Relaxed structures from a DFT study of chd adsorbed on Ru/Si-terminated CsCl-type RuSi(110)

They can include metastable forms and reference structures, such as a clean host or a free molecule. Learned potentials proposed many of the starting structures, and made any amorphous part.

A slab (C6H8Ru32Si32), relaxed in rev-vdW-DF2 with the first 32 atoms held:
78
Lattice="10.1525 0 0 -3.3842 9.5719 0 0 0 22.5" pbc="T T F"
Ru 0.846 1.196 6
Si 3.384 1.196 6
Ru 5.922 1.196 6
Si 8.46 1.196 6
Si 0 3.59 6
Ru 2.538 3.59 6
Si 5.076 3.59 6
Ru 7.614 3.59 6
Ru -0.846 5.982 6
Si 1.692 5.982 6
Ru 4.23 5.982 6
Si 6.768 5.982 6
Si -1.692 8.375 6
Ru 0.846 8.375 6
Si 3.384 8.375 6
Ru 5.922 8.375 6
Si 0 0 8.072
Ru 2.538 0 8.072
Si 5.076 0 8.072
Ru 7.614 0 8.072
Ru -0.846 2.393 8.072
Si 1.692 2.393 8.072
Ru 4.23 2.393 8.072
Si 6.768 2.393 8.072
Si -1.692 4.786 8.072
Ru 0.846 4.786 8.072
Si 3.384 4.786 8.072
Ru 5.922 4.786 8.072
Ru -2.538 7.179 8.072
Si 0 7.179 8.072
Ru 2.538 7.179 8.072
Si 5.076 7.179 8.072
Ru 0.85 1.201 10.085
Ru 5.92 1.188 10.085
Ru 2.499 3.618 10.127
Ru 7.622 3.594 10.085
Ru -0.809 5.954 10.128
Ru 4.191 6.009 10.126
Ru 0.886 8.35 10.129
Ru 5.919 8.37 10.085
Si 3.383 1.196 10.172
Si 8.46 1.197 10.156
Si -0.007 3.584 10.208
Si 5.095 3.576 10.183
Si 6.768 5.984 10.172
Si -1.713 8.39 10.183
Si 3.387 8.384 10.208
Si 1.695 5.981 10.251
Ru 2.547 0.022 12.12
Ru 7.636 0.029 12.117
Ru 4.224 2.374 12.115
Ru 9.287 2.364 12.117
Ru 5.938 4.798 12.114
Si -0.067 7.226 12.126
Ru 7.596 7.164 12.12
Si 3.428 4.754 12.153
Si 5.099 0.017 12.26
Si 1.678 2.38 12.252
Si 6.746 2.409 12.297
Ru 0.868 4.794 12.33
Si 8.451 4.76 12.26
Ru 2.543 7.154 12.33
Si 5.085 7.197 12.252
Si -3.362 9.557 12.287
C 0.739 5.762 14.415
C 1.602 6.963 14.417
C 1.297 4.482 14.594
H 4.558 5.342 14.645
H -0.321 5.923 14.628
C 2.993 6.839 14.595
H 1.113 7.915 14.635
H 3.211 3.469 14.656
H 0.601 3.684 14.867
H 3.53 7.752 14.868
C 2.694 4.311 15.155
C 3.6 5.567 15.151
H 2.555 3.978 16.199
H 3.883 5.804 16.192

A slab (C6H8Ru32Si32), relaxed in rev-vdW-DF2 with the first 32 atoms held:
78
Lattice="10.1525 0 0 -3.3842 9.5719 0 0 0 22.5" pbc="T T F"
Ru 0.846 1.196 6
Si 3.384 1.196 6
Ru 5.922 1.196 6
Si 8.46 1.196 6
Si 0 3.59 6
Ru 2.538 3.59 6
Si 5.076 3.59 6
Ru 7.614 3.59 6
Ru -0.846 5.982 6
Si 1.692 5.982 6
Ru 4.23 5.982 6
Si 6.768 5.982 6
Si -1.692 8.375 6
Ru 0.846 8.375 6
Si 3.384 8.375 6
Ru 5.922 8.375 6
Si 0 0 8.072
Ru 2.538 0 8.072
Si 5.076 0 8.072
Ru 7.614 0 8.072
Ru -0.846 2.393 8.072
Si 1.692 2.393 8.072
Ru 4.23 2.393 8.072
Si 6.768 2.393 8.072
Si -1.692 4.786 8.072
Ru 0.846 4.786 8.072
Si 3.384 4.786 8.072
Ru 5.922 4.786 8.072
Ru -2.538 7.179 8.072
Si 0 7.179 8.072
Ru 2.538 7.179 8.072
Si 5.076 7.179 8.072
Ru 0.857 1.206 10.086
Ru 5.925 1.195 10.077
Ru 2.514 3.628 10.146
Ru 7.626 3.586 10.08
Ru -0.82 5.963 10.106
Ru 4.22 6.015 10.084
Ru 0.872 8.363 10.108
Ru 5.929 8.39 10.081
Si 3.385 1.189 10.179
Si 8.461 1.192 10.166
Si -0.014 3.584 10.199
Si 5.066 3.596 10.176
Si 6.763 5.991 10.16
Si -1.702 8.384 10.178
Si 3.4 8.386 10.178
Si 1.699 5.966 10.256
Ru 2.524 0.001 12.13
Ru 4.26 2.359 12.104
Ru 9.293 2.356 12.12
Ru 5.951 4.794 12.091
Ru 7.581 7.172 12.117
Ru 4.232 9.57 12.115
Si 1.673 2.384 12.179
Si 6.768 2.393 12.246
Si -0.078 7.212 12.156
Ru 2.525 7.15 12.23
Ru 0.798 4.83 12.277
Si 8.45 4.766 12.283
Si 5.038 7.147 12.262
Si 6.762 9.539 12.287
Si 1.691 9.562 12.27
Si 3.476 4.786 12.536
C 3.13 4.357 14.42
C 1.116 5.776 14.428
C 2.052 6.922 14.401
C 1.638 4.472 14.46
H 3.459 3.323 14.617
H 1.527 7.856 14.635
H 0.084 5.946 14.753
H 1.028 3.654 14.854
H 4.925 5.388 15.037
H 3.982 7.525 15.194
C 3.868 5.337 15.351
C 3.231 6.742 15.37
H 3.87 4.917 16.372
H 2.828 6.929 16.384

A slab (C6H8Ru32Si32), relaxed in rev-vdW-DF2 with the first 32 atoms held:
78
Lattice="10.1525 0 0 -3.3842 9.5719 0 0 0 22.5" pbc="T T F"
Ru 0.846 1.196 6
Si 3.384 1.196 6
Ru 5.922 1.196 6
Si 8.46 1.196 6
Si 0 3.59 6
Ru 2.538 3.59 6
Si 5.076 3.59 6
Ru 7.614 3.59 6
Ru -0.846 5.982 6
Si 1.692 5.982 6
Ru 4.23 5.982 6
Si 6.768 5.982 6
Si -1.692 8.375 6
Ru 0.846 8.375 6
Si 3.384 8.375 6
Ru 5.922 8.375 6
Si 0 0 8.072
Ru 2.538 0 8.072
Si 5.076 0 8.072
Ru 7.614 0 8.072
Ru -0.846 2.393 8.072
Si 1.692 2.393 8.072
Ru 4.23 2.393 8.072
Si 6.768 2.393 8.072
Si -1.692 4.786 8.072
Ru 0.846 4.786 8.072
Si 3.384 4.786 8.072
Ru 5.922 4.786 8.072
Ru -2.538 7.179 8.072
Si 0 7.179 8.072
Ru 2.538 7.179 8.072
Si 5.076 7.179 8.072
Ru 0.801 1.224 10.136
Ru 5.933 1.196 10.098
Ru 2.535 3.579 10.092
Ru 7.659 3.555 10.14
Ru -0.856 5.981 10.091
Ru 4.23 5.979 10.078
Ru 0.845 8.375 10.077
Ru 5.917 8.381 10.097
Si 3.395 1.195 10.178
Si 8.455 1.195 10.211
Si 0.002 3.587 10.221
Si 5.068 3.59 10.184
Si 1.692 5.982 10.162
Si 6.763 5.992 10.179
Si -1.69 8.367 10.183
Si 3.381 8.369 10.171
Ru 2.543 0.002 12.11
Ru 4.237 2.386 12.134
Ru 0.864 4.817 12.118
Ru 5.92 4.795 12.111
Ru 2.53 7.17 12.106
Ru 7.608 7.184 12.138
Ru 4.22 9.552 12.141
Si 1.724 2.411 12.214
Si 6.752 2.393 12.231
Si -1.692 4.818 12.203
Si -3.373 9.561 12.214
Si 3.399 4.792 12.292
Si -0.001 7.195 12.293
Si 5.065 7.157 12.274
Si 1.67 9.556 12.262
Ru 9.309 2.38 12.358
H 7.439 0.183 14.206
C -0.321 1.816 14.576
C 9.071 3.008 14.597
H -0.544 3.96 14.632
H 0.765 1.915 14.652
H 6.342 9.238 14.955
C 7.721 2.994 15.157
C 7.753 0.532 15.257
C 9.273 0.611 15.3
H 7.219 3.954 15.297
C 7.104 1.842 15.51
H 6.087 1.864 15.907
H 3.983 9.305 15.908
H 9.587 0.733 16.357
